Relaxed structures: BiPt on amorphous HfO2

The learned potential PET-MAD made the oxide and the electrode by melting and quenching. DFT then relaxed the atoms toward forces of 0.1 eV/Å.

A periodic stack of oxide and electrode (Bi24Hf42O84Pt24), relaxed in r2SCAN:
174
Lattice="10.5 0 0 0 10.5 0 0 0 27.4088" pbc="T T T"
O 8.972 3.361 0.118
Hf 5.593 0.432 0.277
O 1.405 2.376 0.82
O 7.129 9.478 0.774
Hf 7.088 7.403 0.932
O 0.292 7.922 1.051
O 6.024 5.585 1.31
O 9.176 1.03 1.47
O 3.632 4.486 1.513
O 0.778 4.858 1.52
O 3.535 7.032 1.562
O 1.977 10.074 1.58
O 4.763 9.744 1.746
Hf 10.434 9.857 1.827
O 6.189 1.373 2.105
O 8.64 6.609 2.254
Hf 2.145 3.444 2.396
Hf 0.112 6.45 2.471
Hf 3.234 8.879 2.626
O 6.562 7.856 2.827
Hf 4.589 5.687 2.909
O 8.908 9.05 2.919
Hf 6.918 9.895 2.898
O 3.122 1.908 3.319
Hf 9.283 2.075 3.281
O 1.365 7.791 3.429
O 0.184 0.461 3.549
Hf 5.096 1.94 3.686
O 0.576 3.151 3.672
O 5.458 3.984 3.693
O 2.833 4.895 3.915
O 4.266 7.423 4.011
O 8.024 0.796 4.117
O 8.203 3.589 4.073
O 5.38 0.002 4.23
Hf 8.236 7.352 4.194
O 9.843 5.874 4.333
O 2.62 9.822 4.432
Hf 1.603 1.213 4.892
O 7.385 9.094 4.997
O 6.665 6.275 5.056
O 9.854 8.313 5.377
Hf 1.425 8.41 5.35
O 10.035 1.946 5.476
Hf 9.836 4.118 5.486
Hf 6.618 4.157 5.46
Hf 9.29 10.329 5.523
O 5.916 2.165 5.608
O 2.688 2.599 5.875
Hf 2.76 4.56 5.872
Hf 4.791 7.194 5.889
Hf 6.27 10.446 6.073
O 2.756 7.102 6.193
O 0.839 10.261 6.158
O 4.723 5.116 6.329
O 0.922 4.734 6.484
O 8.229 4.332 6.591
O 5.238 8.908 6.773
O 8.024 0.179 6.956
Bi 6.492 1.666 9.863
Bi 8.791 3.839 10.172
Bi 0.884 1.283 10.689
Bi 8.394 8.91 10.871
Bi 5.677 4.675 11.205
Bi 0.985 7.274 11.335
Pt 8.751 1.146 11.369
Bi 4.5 8.245 11.431
Pt 6.273 10.403 11.926
Pt 10.412 3.338 12.272
Pt 0.136 9.792 12.34
Bi 2.401 4.57 12.36
Pt 8.11 5.237 12.404
Bi 3.856 1.191 12.457
Pt 6.735 7.526 12.818
Pt 9.496 7.42 13.24
Pt 2.316 8.392 13.341
Bi 7.463 2.616 13.515
Pt 4.854 3.497 13.585
Pt 4.888 9.355 14.025
Bi 0.329 1.364 14.229
Bi 10.216 5.014 14.47
Bi 7.65 9.547 14.518
Bi 5.235 6.117 14.57
Pt 2.742 0.316 14.833
Pt 2.467 5.959 14.779
Pt 5.215 1.358 15.411
Bi 0.55 8.55 15.575
Bi 3.101 3.366 15.826
Pt 8.339 6.964 15.755
Pt 8.901 2.962 15.962
Pt 3.316 8.385 15.975
Pt 9.346 0.233 16.333
Pt 5.979 3.83 16.317
Pt 5.766 9.402 16.715
Pt 0.358 6.115 16.98
Pt 5.913 6.614 17.107
Bi 6.981 1.363 17.466
Pt 3.053 6.307 17.483
Bi 3.031 0.174 17.626
Bi 8.257 5.01 17.759
Bi 8.175 8.6 17.986
Bi 10.432 2.283 18.24
Pt 1.92 4 18.389
Pt 0.444 10.077 18.436
Bi 4.741 4.564 18.671
Bi 4.674 8.155 19.045
Bi 1.315 7.639 19.147
O 5.668 1.788 20.334
O 8.681 0.327 20.536
O 6.27 9.134 20.782
O 0.512 5.303 21.096
O 7.973 6.721 21.144
Hf 6.881 0.422 21.221
Hf 1.679 3.674 21.208
Hf 10.465 0.197 21.335
O 5.141 6.873 21.281
O 3.61 4.319 21.392
O 0.268 2.183 21.624
O 2.996 1.98 21.904
Hf 4.918 2.65 21.881
O 1.845 9.963 21.915
Hf 9.566 6.167 22.097
Hf 6.675 7.786 22.193
O 10.138 8.524 22.171
O 5.934 4.398 22.454
O 7.109 1.951 22.595
Hf 4.381 5.762 22.688
O 5.059 0.616 22.816
O 9.043 4.311 22.907
O 2.54 6.473 23.02
Hf 1.549 8.219 22.978
O 7.378 9.734 23.11
Hf 3.127 0.439 23.183
O 10 0.504 23.348
O 1.38 3.761 23.315
Hf 7.312 3.69 23.669
O 8.267 7.189 23.732
Hf 10.271 2.567 23.787
O 0.232 6.52 23.834
O 3.324 9.001 23.755
O 5.37 7.256 23.892
Hf 9.225 9.128 24.149
O 3.74 4.52 24.288
Hf 6.745 0.758 24.453
O 5.592 2.531 24.507
Hf 1.766 5.289 24.628
O 0.802 9.019 24.61
O 8.407 2.249 24.742
O 2.734 1.392 24.932
O 10.293 4.282 25.171
O 7.449 4.781 25.328
Hf 9.139 6.115 25.339
Hf 4.394 8.353 25.368
O 8.296 10.354 25.492
Hf 3.997 2.995 25.614
O 5.458 10.107 25.671
O 0.318 1.963 25.922
O 2.923 6.863 25.879
O 9.446 8.034 25.898
O 2.413 4.199 26.388
O 0.544 6.085 26.444
Hf 0.939 8.139 26.539
O 2.705 9.369 26.487
O 5.174 4.22 26.723
Hf 9.003 1.276 26.789
Hf 1.987 0.737 26.914
O 6.936 1.752 26.865
O 5.41 7.329 26.889
Hf 0.446 3.901 27.1
O 3.92 1.534 27.237
O 8.166 6.065 27.209
O 0.117 10.216 27.156
Hf 7.141 4.309 27.259
Hf 4.019 5.837 27.354

A periodic stack of oxide and electrode (Bi24Hf42O84Pt24), relaxed in r2SCAN:
174
Lattice="10.5 0 0 0 10.5 0 0 0 26.3902" pbc="T T T"
O 7.007 8.73 0.136
O 4.948 1.169 0.319
O 9.599 7.942 0.275
Hf 7.907 0.031 0.372
O 7.512 1.948 0.78
Hf 2.809 7.418 0.808
O 1.348 5.679 0.857
O 4.125 9.039 0.972
O 4.222 3.404 1.324
O 9.563 10.327 1.586
O 2.652 0.98 1.675
O 9.823 3.231 1.765
O 4.448 6.582 1.776
O 7.221 6.77 1.776
Hf 5.802 8.313 1.785
Hf 0.589 1.346 1.93
O 6.479 4.038 1.873
O 1.632 8.309 2.046
O 6.808 10.076 2.186
Hf 4.425 1.536 2.266
Hf 10.214 8.365 2.264
Hf 0.549 4.782 2.53
Hf 7.933 2.902 2.639
O 9.701 6.351 2.64
Hf 4.607 4.803 2.713
O 1.304 2.895 3.143
O 2.597 5.198 3.296
O 0.839 0.154 3.587
O 6.396 1.678 3.675
Hf 7.8 6.526 3.717
O 8.712 8.535 3.729
O 4.024 0.184 3.756
O 9.017 1.46 3.781
O 4.082 2.927 3.881
O 6.151 8.02 3.885
O 8.427 4.43 3.977
Hf 7.692 10.389 4.05
O 5.877 5.314 4.279
O 0.765 8.001 4.299
O 0.62 4.93 4.74
Hf 2.338 3.427 4.793
O 3.353 7.972 4.849
Hf 2.384 9.831 4.769
Hf 1.985 6.459 5.222
Hf 10.463 1.059 5.329
Hf 4.936 1.257 5.339
O 2.127 1.564 5.422
O 8.801 6.628 5.534
O 6.353 10.252 5.529
Hf 5.151 8.482 5.613
O 9.016 10.175 5.692
Hf 9.158 4.555 5.84
Hf 10.022 8.314 5.799
O 3.242 4.982 5.9
O 10.08 2.819 6.162
Hf 5.485 4.872 6.216
O 0.935 9.886 6.182
O 3.932 10.117 6.205
O 5.03 2.873 6.424
O 7.387 4.478 6.651
O 5.448 6.887 6.656
O 0.852 7.04 6.689
Bi 1.213 1.239 9.349
Bi 3.474 8.398 9.329
Bi 9.336 8.599 9.256
Bi 5.931 0.14 9.395
Bi 4.409 4.784 9.624
Bi 7.872 2.677 9.684
Bi 0.588 4.984 9.756
Bi 7.745 5.948 10.26
Pt 1.171 9.271 10.6
Pt 9.3 0.343 10.723
Pt 3.492 0.352 10.665
Pt 2.55 3.12 10.93
Pt 2.571 6.332 11.033
Pt 5.278 7.097 10.958
Pt 7.225 8.952 11.038
Pt 5.318 2.518 11.082
Pt 10.193 2.865 11.21
Pt 10.192 7.082 11.436
Bi 7.279 0.911 12.593
Pt 5.099 9.213 12.748
Bi 6.053 4.678 12.784
Bi 2.301 8.762 13.07
Bi 9.523 4.745 13.157
Bi 3.959 1.245 13.296
Pt 4.159 6.628 13.363
Bi 0.246 1.245 13.478
Bi 2.63 4.253 13.56
Bi 8.746 8.318 13.558
Pt 1.084 6.437 13.744
Pt 6.377 7.41 14.733
Pt 7.404 4.546 15.11
Pt 6.209 10.303 15.071
Pt 8.959 0.102 15.269
Pt 4.019 8.632 15.443
Pt 1.174 9.798 15.4
Pt 4.682 3.378 15.495
Pt 2.196 2.06 15.566
Pt 9.849 3.045 15.553
Pt 3.02 6.01 15.714
Pt 10.234 7.494 15.883
Bi 7.232 2.043 16.465
Bi 4.133 0.597 16.773
Bi 5.532 5.748 16.815
Bi 7.883 8.537 16.813
Bi 0.203 1.024 17.242
Bi 1.64 4.246 17.199
Bi 9.149 5.298 17.157
Bi 2.036 7.963 17.305
O 7.173 10.245 19.617
O 9.131 2.677 19.671
O 2.135 2.388 19.76
O 5.853 2.479 20.076
O 4.964 7.902 20.146
Hf 3.934 1.757 20.197
O 0.731 0.136 20.423
Hf 7.664 1.479 20.448
O 5.261 5.113 20.445
O 2.434 5.896 20.495
O 7.885 6.362 20.547
Hf 8.772 4.607 20.562
O 4.108 10.443 20.707
Hf 0.428 2.11 20.787
O 0.211 4.356 20.803
Hf 5.834 9.495 20.851
O 10.228 7.497 21.144
Hf 4.115 6.537 21.228
O 9.202 1.165 21.833
O 7.693 3.411 21.8
Hf 5.656 3.839 21.781
Hf 0.968 5.98 21.766
Hf 0.578 9.266 21.755
O 4.058 2.499 22.029
O 2.193 7.975 22.048
O 6.624 0.707 22.067
Hf 8.38 7.304 22.221
O 6.659 8.49 22.449
O 1.27 2.241 22.626
O 9.242 5.453 22.614
O 4.085 4.858 22.749
O 9.333 9.088 22.819
O 6.564 5.321 23.145
O 1.674 4.966 23.331
O 4.478 7.337 23.252
Hf 7.935 1.148 23.55
Hf 2.878 3.246 23.58
O 1.089 9.902 23.674
Hf 8.176 4.275 24.041
Hf 2.703 8.165 24.02
O 9.367 2.636 24.096
O 0.669 7.187 24.106
O 6.805 2.672 24.332
O 8.194 7.624 24.427
Hf 6.021 8.731 24.416
Hf 0.578 1.532 24.516
Hf 4.987 5.61 24.451
O 2.788 1.439 24.608
O 4.159 9.508 24.628
Hf 10.059 8.75 24.763
O 6.886 10.488 24.83
O 9.337 0.215 25.075
O 4.359 3.777 25.054
O 1.261 3.406 25.172
Hf 0.914 5.352 25.246
O 2.999 6.465 25.286
O 9.37 5.316 25.44
O 5.794 7.064 25.568
O 6.862 4.84 25.682
O 1.948 8.845 25.859
Hf 3.075 0.18 26.128
Hf 7.863 6.676 26.215
Hf 5.854 3.075 26.33
O 0.993 0.885 26.38

A periodic stack of oxide and electrode (Bi24Hf42O84Pt24), relaxed in r2SCAN:
174
Lattice="10.5 0 0 0 10.5 0 0 0 26.9638" pbc="T T T"
Hf 2.699 7.714 0.105
O 0.55 1.666 0.223
Hf 4.683 4.751 0.195
Hf 0.958 4.9 0.33
O 5.951 1.546 0.373
Hf 2.041 0.353 0.684
Hf 5.585 10.149 1.024
O 6.587 5.858 1.197
O 7.82 3.064 1.287
O 10.007 4.114 1.442
O 9.046 6.907 1.423
Hf 9.522 1.701 1.504
O 1.349 6.679 1.468
O 6.76 8.48 1.526
O 3.626 1.119 1.611
O 4.007 6.64 1.668
O 4.733 3.628 1.828
O 2.247 4.32 1.901
O 2.022 9.253 2.021
Hf 8.321 5.042 2.199
Hf 0.004 8.204 2.183
O 9.646 10.079 2.162
Hf 6.162 2.326 2.311
O 6.871 0.448 2.552
O 1.136 1.542 2.558
Hf 5.655 7.377 2.721
O 4.671 9.248 2.671
Hf 3.045 2.68 2.858
Hf 2.564 5.933 3.224
O 9.087 1.69 3.581
O 7.12 3.568 3.636
O 6.663 5.956 3.768
O 1.427 7.723 3.814
O 4.708 1.799 3.886
O 9.271 5.559 3.883
Hf 3.101 9.145 3.857
Hf 8.213 10.084 3.884
O 9.469 8.251 3.952
O 3.905 4.486 4.179
O 6.997 8.502 4.212
O 4.01 7.262 4.263
Hf 0.47 1.372 4.502
O 2.063 2.599 4.657
O 1.414 5.179 4.689
O 1.706 10.26 4.767
Hf 8.041 6.919 5.025
Hf 7.979 2.725 5.215
O 7.135 0.842 5.308
Hf 5.76 4.929 5.38
O 9.782 10.296 5.375
Hf 0.489 8.564 5.486
O 9.962 2.897 5.636
O 4.438 9.668 5.611
Hf 5.057 1.209 5.708
Hf 10.26 4.956 5.819
O 8.015 4.816 5.92
O 6.115 3.062 6.092
Hf 2.752 3.985 6.057
O 6.235 6.821 6.149
O 9.816 7.002 6.211
O 2.294 8.041 6.299
Hf 4.257 7.665 6.379
O 4.093 5.517 6.521
O 3.699 2.297 6.672
O 1.159 4.437 7.125
Bi 2.994 1.437 9.551
Bi 6.195 3.913 9.616
Bi 4.777 8.012 9.594
Bi 7.92 0.564 9.747
Bi 2.521 5.272 9.722
Bi 9.525 3.945 9.976
Bi 1.006 8.462 9.951
Bi 8.19 7.315 10.402
Pt 5.447 1.509 10.751
Pt 1.506 3.124 11.057
Pt 3.3 9.688 11.141
Pt 4.846 5.775 11.192
Pt 0.37 6.061 11.218
Pt 6.337 9.455 11.371
Pt 9.746 1.65 11.503
Pt 9.181 9.5 11.731
Pt 7.597 4.976 11.773
Bi 3.947 3.332 12.281
Bi 7.456 2.401 12.732
Pt 1.038 8.39 12.671
Bi 1.371 0.595 12.773
Pt 6.438 7.235 12.9
Pt 9.211 7.104 13.149
Bi 3.537 7.32 13.209
Bi 4.689 0.224 13.457
Bi 0.936 4.688 13.69
Pt 5.751 4.706 13.82
Bi 7.792 9.45 14.257
Pt 9.312 1.239 14.873
Pt 3.34 5.164 15.027
Pt 4.104 2.524 15.076
Bi 8.189 5.439 15.121
Pt 1.275 7.092 15.107
Pt 5.203 8.482 15.178
Pt 1.457 1.705 15.285
Pt 2.549 9.674 15.292
Pt 6.644 1.509 15.419
Pt 9.431 7.987 15.885
Pt 10.163 3.631 15.964
Pt 5.739 5.859 16.265
Bi 0.247 10.178 16.809
Bi 4.541 0.228 16.852
Bi 3.384 7.247 16.932
Bi 2.332 3.56 17.094
Bi 7.041 8.012 17.296
Bi 8.518 2.086 17.413
Bi 5.617 3.433 17.376
Bi 0.17 5.984 17.378
O 3.975 5.222 20.577
O 0.788 7.479 20.58
O 0.651 0.379 20.701
O 3.931 8.83 20.688
O 1.1 3.808 20.845
O 9.208 5.435 20.947
O 6.431 7.104 20.97
O 6.363 3.518 21.144
Hf 0.637 5.65 21.394
Hf 4.269 6.993 21.495
O 3.636 1.786 21.561
Hf 0.504 2.088 21.644
Hf 7.377 5.349 21.575
Hf 0.411 9.106 21.576
O 8.917 9.133 21.599
O 6.24 0.204 21.829
Hf 4.368 3.711 21.816
Hf 4.088 10.344 21.999
O 9.084 2.067 22.067
Hf 7.075 8.787 22.053
O 2.529 6.501 22.538
Hf 7.127 2.123 22.567
O 2.138 9.814 22.692
O 5.375 5.54 22.826
O 4.978 8.374 22.942
O 7.928 6.703 23.188
O 7.611 4.095 23.3
O 1.352 2.112 23.445
O 0.295 5.495 23.4
O 5.276 2.646 23.49
O 3.129 4.071 23.508
O 0.188 8.345 23.607
O 7.113 9.182 23.991
O 4.283 0.164 24.134
Hf 2.172 5.658 24.334
Hf 6.656 5.48 24.421
O 7.441 1.368 24.49
Hf 3.53 2.264 24.494
Hf 9.627 6.829 24.517
Hf 1.546 9.565 24.588
O 10.235 0.221 24.71
Hf 5.084 8.929 24.873
O 2.941 7.974 24.978
Hf 0.325 2.178 25.204
Hf 8.364 10.162 25.267
O 2.244 0.851 25.582
O 1.4 3.869 25.623
O 5.772 6.998 25.646
O 9.202 3.156 25.692
O 8.259 5.91 25.706
O 0.678 6.382 25.828
O 8.997 8.336 25.885
O 6.238 4.21 25.957
Hf 7.386 2.538 26.14
O 3.938 3.182 26.153
O 6.558 9.482 26.301
O 3.086 5.758 26.356
O 1.237 9.112 26.679
O 8.499 0.846 26.94
Hf 7.469 7.41 26.903
O 4.023 9.295 26.912

A periodic stack of oxide and electrode (Bi24Hf42O84Pt24), relaxed in r2SCAN:
174
Lattice="10.5 0 0 0 10.5 0 0 0 27.0371" pbc="T T T"
O 9.534 0.476 0.167
Hf 5.831 4.382 0.173
O 4.755 0.342 0.323
O 9.172 8.482 0.305
Hf 3.294 1.943 0.45
Hf 3.398 7.099 0.456
O 1.349 1.413 0.791
Hf 7.529 7.217 0.796
O 8.955 2.947 1.083
O 9.309 6.141 1.279
O 7.267 10.237 1.273
O 1.655 6.445 1.396
O 5.69 2.833 1.584
O 4.152 5.573 1.645
O 3.3 8.798 1.622
O 5.677 7.72 1.675
O 6.929 5.344 1.82
Hf 7.48 1.753 1.927
O 0.803 9.524 1.865
O 3.058 3.344 1.956
Hf 5.2 9.785 1.95
Hf 9.318 9.526 2.167
O 3.519 0.871 2.44
Hf 9.063 4.538 2.423
O 8.077 7.991 2.689
Hf 2.238 5.114 2.76
O 0.439 3.858 2.911
O 8.867 0.711 3.129
O 6.007 0.935 3.238
Hf 5.46 5.93 3.177
Hf 2.326 9.914 3.217
O 7.845 3.154 3.322
Hf 4.432 2.579 3.407
O 4.505 9.453 3.897
O 3.567 6.23 4.047
O 1.233 0.846 4.201
O 5.662 4.174 4.225
O 9.873 8.988 4.214
O 8.673 5.492 4.275
O 2.78 3.743 4.432
O 1.031 5.915 4.38
Hf 0.931 2.745 4.559
Hf 7.991 7.742 4.648
O 6.04 7.174 4.676
O 2.245 8.719 4.947
O 7.476 9.597 5.133
Hf 9.053 0.467 5.189
O 4.367 1.709 5.182
O 9.526 2.483 5.172
Hf 5.666 0.261 5.261
Hf 7.462 3.441 5.268
Hf 4.203 8.002 5.449
O 7.249 1.529 5.822
Hf 2.41 5.429 5.801
Hf 0.444 8.447 5.894
Hf 9.909 5.406 6.009
O 9.194 7.332 6.179
O 0.937 3.998 6.251
O 4.938 9.425 6.529
O 10.226 10.125 6.573
O 8.303 4.471 6.683
O 3.737 6.579 6.7
O 1.009 6.629 6.796
Bi 5.525 3.863 8.761
Bi 6.109 7.184 8.95
Bi 2.411 7.618 9.466
Bi 9.501 5.499 9.613
Bi 6.047 0.507 9.994
Bi 2.201 3.793 10.38
Pt 4.144 5.724 10.371
Bi 2.92 0.487 10.622
Pt 4.654 8.675 10.689
Pt 7.043 4.755 10.769
Pt 8.099 7.429 10.782
Bi 9.643 9.603 11.062
Pt 4.828 2.866 11.193
Bi 8.622 2.603 11.36
Pt 0.419 7.169 11.35
Pt 10.479 4.494 12.034
Pt 6.919 9.518 12.107
Pt 6.057 6.745 12.309
Bi 2.763 6.66 12.654
Pt 3.186 9.438 12.894
Bi 4.93 1.131 13.396
Bi 5.147 4.39 13.691
Bi 1.009 2.784 13.983
Bi 0.635 9.117 13.976
Bi 8.345 0.496 14.142
Pt 8.69 3.273 14.069
Bi 8.169 5.998 14.059
Pt 0.351 6.347 14.092
Bi 5.33 8.326 14.356
Pt 2.482 0.68 14.819
Pt 2.651 4.97 14.897
Pt 6.398 2.346 15.621
Pt 0.237 4.549 16.147
Pt 6.522 10.161 16.094
Pt 0.02 0.262 16.196
Pt 4.309 6.705 16.296
Pt 7.17 7.32 16.313
Pt 10.387 7.657 16.437
Pt 2.414 2.873 16.557
Pt 2.393 9.02 16.712
Pt 4.304 0.906 16.785
Bi 8.91 2.575 16.89
Bi 4.795 3.991 17.117
Bi 1.956 6.293 17.643
Bi 8.671 9.429 17.623
Bi 8.809 5.745 17.751
Bi 4.933 8.838 17.935
Bi 1.871 0.809 18.157
O 8.881 1.398 19.702
O 0.221 9.057 20.291
Hf 10.297 0.424 20.715
O 7.995 4.127 20.886
O 0.686 5.604 20.966
O 5.73 2.244 21.135
Hf 7.747 2.234 21.13
O 3.006 3.998 21.214
O 6.07 9.257 21.348
Hf 0.068 7.433 21.388
O 3.329 7.652 21.371
O 5.676 5.753 21.487
O 8.578 7.406 21.596
O 3.287 0.537 21.796
O 10.017 2.41 21.936
Hf 3.801 5.772 21.937
O 8.671 10.496 21.854
Hf 4.013 2.462 22.009
Hf 7.529 5.573 22.127
Hf 4.252 9.256 22.108
Hf 0.725 4.152 22.304
O 0.651 0.288 22.629
Hf 7.496 8.927 22.656
O 0.777 7.81 23.14
O 7.543 1.877 23.2
O 9.628 4.949 23.198
O 2.072 2.733 23.42
O 2.118 5.365 23.43
O 4.553 3.811 23.52
Hf 9.48 1.124 23.607
O 7.162 7.1 23.608
O 4.154 6.746 23.737
Hf 2.169 0.752 23.845
O 7.079 4.462 23.782
O 5.655 9.108 23.842
O 3.059 9.347 23.853
O 4.451 1.255 23.983
O 8.576 9.864 24.326
Hf 2.253 7.473 24.357
Hf 6.149 2.634 24.474
O 9.456 2.737 24.93
Hf 3.092 4.317 25.016
Hf 8.714 4.788 25.042
Hf 5.744 7.095 25.003
O 0.467 0.753 25.129
O 9.463 6.628 25.32
Hf 4.722 10.195 25.376
O 6.542 0.783 25.557
O 2.776 0.388 25.918
O 2.151 6.036 25.919
O 4.129 8.215 25.944
O 7.132 3.416 26.086
O 4.588 5.614 26.097
O 1.341 8.306 26.143
O 1.988 3.149 26.193
O 4.524 3.069 26.153
Hf 7.964 10.015 26.213
O 7.066 5.927 26.293
O 6.692 8.48 26.29
O 10.28 4.568 26.53
Hf 10.487 2.58 26.671
Hf 0.161 6.587 26.814
Hf 0.981 10.172 26.848

A periodic stack of oxide and electrode (Bi24Hf42O84Pt24), relaxed in r2SCAN:
174
Lattice="10.5 0 0 0 10.5 0 0 0 27.3739" pbc="T T T"
Hf 6.515 4.322 0.038
Hf 1.722 1.749 0.193
O 8.425 5.574 0.493
Hf 0.45 8.949 0.533
Hf 8.362 1.513 0.69
O 10.263 2.405 0.71
O 6.386 2.438 1.087
O 1.805 10.435 1.117
O 0.471 4.983 1.305
O 9.578 10.256 1.263
O 2.039 8.018 1.505
O 7.43 7.662 1.631
O 2.935 5.662 1.717
O 4.535 9.966 1.722
O 7.248 0.043 1.853
O 6.264 5.026 1.973
O 10.128 7.721 1.979
O 1.908 2.606 2.123
O 8.455 3.422 2.208
Hf 8.102 5.795 2.539
Hf 10.452 3.461 2.622
Hf 1.322 6.408 2.609
Hf 8.582 9.027 2.693
Hf 2.818 9.465 2.729
Hf 6.254 3.273 3.038
O 4.631 1.782 3.085
Hf 5.835 0.161 3.253
O 9.99 5.378 3.537
O 2.04 0.505 3.828
Hf 2.914 2.55 3.814
O 1.767 4.381 4.021
O 8.356 7.213 3.967
O 1.997 7.923 4.05
O 7.016 1.767 4.195
O 9.974 2.328 4.215
O 4.428 9.428 4.173
O 4.641 3.886 4.301
O 7.062 9.377 4.314
O 9.665 9.837 4.251
O 7.561 4.555 4.385
Hf 0.433 0.743 5.121
Hf 9.179 6.063 5.42
O 1.83 2.32 5.634
Hf 8.206 2.792 5.593
O 5.75 6.494 5.695
Hf 5.304 8.402 5.711
O 0.722 6.277 5.909
Hf 8.347 9.537 5.949
Hf 1.401 4.299 5.979
Hf 5.159 4.662 6.035
Hf 1.727 8.058 6.035
O 9.689 4.166 6.218
O 9.009 0.978 6.296
O 0.895 9.763 6.387
O 9.034 7.753 6.472
O 6.605 3.419 6.636
O 3.229 4.674 6.635
O 3.565 8.22 6.612
O 6.569 9.368 6.84
Bi 4.858 0.078 9.363
Bi 1.889 8.074 9.515
Bi 5.41 6.153 9.698
Bi 8.644 8.101 9.703
Bi 10.337 4.44 9.892
Bi 10.306 0.621 10.722
Pt 4.319 8.313 10.659
Pt 2.527 0.039 10.933
Pt 8.081 5.687 10.909
Pt 2.874 5.97 11.116
Pt 6.715 9.448 11.093
Bi 6.44 3.475 11.235
Pt 0.158 6.898 11.272
Pt 5.157 1.098 11.878
Pt 9.123 2.936 11.881
Bi 2.882 2.553 12.081
Pt 1.015 4.468 12.341
Pt 9.151 9.046 12.398
Bi 1.374 8.877 12.806
Bi 6.802 7.277 12.85
Bi 7.655 0.84 13.014
Pt 7.694 4.593 13.606
Pt 5.237 3.27 13.716
Bi 3.831 5.91 13.718
Bi 4.535 10.044 14.096
Bi 0.111 2.352 14.217
Bi 10.047 5.902 14.164
Pt 3.16 1.829 14.759
Pt 2.024 4.302 14.967
Pt 2.751 8.306 15.157
Bi 9.382 9.18 15.179
Pt 7.936 2.476 15.473
Pt 5.4 7.651 15.492
Pt 6.907 10.33 15.646
Pt 0.986 0.279 15.909
Bi 6.935 5.204 16.108
Pt 4.458 4.061 16.233
Pt 1.3 6.421 16.399
Pt 10.244 4.014 16.526
Pt 7.81 7.804 16.848
Pt 3.564 10.493 16.822
Bi 5.709 1.848 17.243
Bi 2.291 2.649 17.369
Bi 9.468 1.533 17.474
Bi 3.858 6.378 17.483
Bi 1.546 8.902 17.802
Bi 5.615 9.073 17.947
Bi 9.653 6.212 18.038
O 7.605 5.604 19.999
O 3.01 2.419 20.672
O 0.821 6.687 20.812
Hf 7.554 7.353 20.891
O 5.614 7.645 21.032
O 9.184 8.637 21.071
O 0.389 0.088 21.201
O 7.951 1.981 21.165
O 9.836 4.202 21.169
Hf 2.364 0.657 21.312
Hf 7.897 4.069 21.322
O 2.656 9.098 21.253
O 4.458 0.324 21.376
O 5.738 3.421 21.428
Hf 0.689 8.489 21.512
O 6.918 10.034 21.507
Hf 0.935 5.025 21.869
O 3.076 5.343 21.918
Hf 8.847 0.127 22.016
Hf 6.117 1.399 21.979
Hf 3.82 3.471 22.129
Hf 4.703 8.965 22.089
O 7.849 6.315 22.499
O 1.634 3.215 22.671
O 2.212 0.63 23.299
O 7.939 3.943 23.347
O 9.737 1.531 23.414
O 4.686 2.069 23.406
O 0.801 8.538 23.53
O 7.285 1.098 23.61
O 1.047 5.942 23.66
O 3.458 8.153 23.695
O 8.834 9.509 23.663
O 5.255 6.302 23.83
Hf 3.184 6.024 23.864
O 5.623 9.38 23.877
Hf 0.886 2.138 24.15
O 3.523 4.107 24.311
Hf 7.16 5.682 24.275
Hf 2.204 9.611 24.704
Hf 8.253 2.524 24.8
O 7.241 7.747 24.905
Hf 7.382 9.925 24.889
O 10.123 3.348 25.141
Hf 10.489 7.249 25.05
O 6.412 3.773 25.24
Hf 5.099 7.858 25.273
Hf 4.676 2.722 25.368
O 8.94 5.866 25.394
O 1.309 0.815 25.72
O 5.911 1.107 25.81
O 3.494 6.577 25.852
O 3.814 9.44 25.982
O 1.261 8.547 26.053
O 8.431 0.795 26.154
O 0.861 6.027 26.368
O 6.2 6.152 26.418
O 9.389 8.321 26.532
O 1.701 3.6 26.689
O 6.3 9.035 26.701
O 8.227 3.281 26.79
O 3.645 1.613 26.879
Hf 10.072 4.484 26.858
O 4.496 4.114 27.01
Hf 7.718 7.365 27.024
Hf 4.919 0.049 27.182
Hf 2.789 5.231 27.207
